Relaxed surfaces of NiCo4Ir5 (R3m)

Miller indices refer to the conventional cell with roughly a = 2.7 Å, c = 62.5 Å. A slab's termination, or an adsorbate's site, needn't be the most stable one. Unless it was free, the lattice is the bulk crystal's, which may come from another functional.

A (0001) slab (8 Co, 10 Ir and 2 Ni atoms), relaxed in r2SCAN with the first 14 atoms held:
20
Lattice="2.6626 0 0 -1.3313 2.3059 0 0 0 53.8044" pbc="T T F"
Co 0 0 13.435
Co 0 1.537 15.311
Ir 0 0 17.43
Co 0 1.537 19.523
Ir 0 0 21.587
Ni 0 1.537 23.697
Ir 0 0 25.773
Ir 1.331 0.769 28.032
Co 0 1.537 30.104
Ir 1.331 0.769 32.18
Co 0 1.537 34.307
Co 1.331 0.769 36.183
Ir 0 1.537 38.302
Co 1.331 0.769 40.395
Ir 0 1.537 7.175
Co 0 0 9.203
Ir 0 1.537 11.306
Ir 0 1.537 42.46
Ni 1.331 0.769 44.594
Ir 0 1.537 46.62
